Relaxed structures from a DFT study of AlCl4 adsorbed on Al-terminated Al3Ta(110)

They can include metastable forms and reference structures, such as a clean host or a free molecule. Learned potentials proposed many of the starting structures, and made any amorphous part.

A slab (Al67Cl4Ta18), relaxed in rev-vdW-DF2 with the first 48 atoms held:
89
Lattice="10.8783 0 0 -2.7196 12.8247 0 0 0 27.5" pbc="T T F"
Al 1.36 2.138 6
Al 4.079 2.138 6
Al 6.799 2.138 6
Al 9.518 2.138 6
Al -1.36 6.412 6
Al 1.36 6.412 6
Al 4.079 6.412 6
Al 6.799 6.412 6
Al -1.36 10.687 6
Al 1.36 10.687 6
Al 4.079 10.687 6
Al 6.799 10.687 6
Al 0 0 7.36
Ta 2.72 0 7.36
Al 5.439 0 7.36
Ta 8.159 0 7.36
Ta 0 4.275 7.36
Al 2.72 4.275 7.36
Ta 5.439 4.275 7.36
Al 8.159 4.275 7.36
Al 0 8.55 7.36
Ta 2.72 8.55 7.36
Al 5.439 8.55 7.36
Ta 8.159 8.55 7.36
Al 1.36 2.138 8.72
Al 4.079 2.138 8.72
Al 6.799 2.138 8.72
Al 9.518 2.138 8.72
Al -1.36 6.412 8.72
Al 1.36 6.412 8.72
Al 4.079 6.412 8.72
Al 6.799 6.412 8.72
Al -1.36 10.687 8.72
Al 1.36 10.687 8.72
Al 4.079 10.687 8.72
Al 6.799 10.687 8.72
Ta 0 0 10.079
Al 2.72 0 10.079
Ta 5.439 0 10.079
Al 8.159 0 10.079
Al 0 4.275 10.079
Ta 2.72 4.275 10.079
Al 5.439 4.275 10.079
Ta 8.159 4.275 10.079
Ta 0 8.55 10.079
Al 2.72 8.55 10.079
Ta 5.439 8.55 10.079
Al 8.159 8.55 10.079
Al 1.361 2.144 11.416
Al 4.08 2.137 11.421
Al 6.798 2.131 11.416
Al 9.519 2.137 11.412
Al -1.359 6.407 11.392
Al 1.36 6.42 11.426
Al 4.078 6.42 11.425
Al 6.796 6.407 11.394
Al -1.357 10.692 11.394
Al 1.361 10.68 11.425
Al 4.079 10.68 11.426
Al 6.798 10.693 11.392
Ta -0.007 4.289 12.78
Ta 5.445 4.285 12.786
Ta 2.719 8.55 12.84
Ta 8.159 8.55 12.768
Ta -0.006 12.815 12.786
Ta 5.446 12.811 12.78
Al 0.001 0.025 12.987
Al 8.158 4.249 12.987
Al 2.72 4.308 13.049
Al 5.445 8.549 12.968
Al -0.006 8.55 12.968
Al 2.719 12.791 13.049
Al 6.83 6.399 14.012
Al 9.49 6.398 14.011
Al -1.39 10.701 14.012
Al 6.828 10.701 14.011
Al 1.362 2.143 14.055
Al 4.079 2.137 14.057
Al 6.796 2.133 14.055
Al 9.518 2.138 14.052
Al 1.309 6.402 14.137
Al 4.129 6.402 14.137
Al 1.31 10.698 14.137
Al 4.13 10.697 14.137
Al 2.72 8.549 15.599
Cl 1.135 6.905 16.43
Cl 4.298 6.909 16.433
Cl 1.14 10.189 16.433
Cl 4.303 10.194 16.431

A slab (Al67Cl4Ta18), relaxed in rev-vdW-DF2 with the first 48 atoms held:
89
Lattice="10.8783 0 0 -2.7196 12.8247 0 0 0 27.5" pbc="T T F"
Al 1.36 2.138 6
Al 4.079 2.138 6
Al 6.799 2.138 6
Al 9.518 2.138 6
Al -1.36 6.412 6
Al 1.36 6.412 6
Al 4.079 6.412 6
Al 6.799 6.412 6
Al -1.36 10.687 6
Al 1.36 10.687 6
Al 4.079 10.687 6
Al 6.799 10.687 6
Al 0 0 7.36
Ta 2.72 0 7.36
Al 5.439 0 7.36
Ta 8.159 0 7.36
Ta 0 4.275 7.36
Al 2.72 4.275 7.36
Ta 5.439 4.275 7.36
Al 8.159 4.275 7.36
Al 0 8.55 7.36
Ta 2.72 8.55 7.36
Al 5.439 8.55 7.36
Ta 8.159 8.55 7.36
Al 1.36 2.138 8.72
Al 4.079 2.138 8.72
Al 6.799 2.138 8.72
Al 9.518 2.138 8.72
Al -1.36 6.412 8.72
Al 1.36 6.412 8.72
Al 4.079 6.412 8.72
Al 6.799 6.412 8.72
Al -1.36 10.687 8.72
Al 1.36 10.687 8.72
Al 4.079 10.687 8.72
Al 6.799 10.687 8.72
Ta 0 0 10.079
Al 2.72 0 10.079
Ta 5.439 0 10.079
Al 8.159 0 10.079
Al 0 4.275 10.079
Ta 2.72 4.275 10.079
Al 5.439 4.275 10.079
Ta 8.159 4.275 10.079
Ta 0 8.55 10.079
Al 2.72 8.55 10.079
Ta 5.439 8.55 10.079
Al 8.159 8.55 10.079
Al 1.359 2.14 11.413
Al 4.081 2.141 11.415
Al 6.798 2.136 11.416
Al 9.519 2.135 11.417
Al 1.36 6.409 11.415
Al 4.082 6.416 11.412
Al 6.796 6.416 11.412
Al 9.518 6.409 11.413
Al -1.361 10.686 11.394
Al 1.36 10.686 11.393
Al 4.081 10.691 11.428
Al 6.797 10.691 11.427
Ta 2.72 0.001 12.784
Ta 0 4.273 12.791
Ta 5.439 4.288 12.798
Ta 2.715 8.559 12.775
Ta 8.163 8.559 12.775
Ta 5.438 12.814 12.783
Al 2.719 4.28 13.006
Al 8.159 4.277 13.009
Al 0 8.533 12.981
Al 5.439 8.593 13.039
Al 2.724 12.812 13.013
Al 8.155 12.807 13.011
Al -1.345 10.669 14.011
Al 1.345 10.67 14.01
Al 1.358 2.136 14.052
Al 4.083 2.14 14.054
Al 6.802 2.13 14.056
Al 9.513 2.125 14.055
Al -1.363 6.425 14.055
Al 1.361 6.425 14.055
Al 4.076 6.435 14.054
Al 6.804 6.435 14.055
Al 4.067 10.702 14.15
Al 6.811 10.7 14.151
Cl 3.725 10.811 16.647
Cl 7.148 10.802 16.647
Cl 5.428 7.704 16.943
Al 5.433 9.749 17.581
Cl 5.435 10.048 19.656
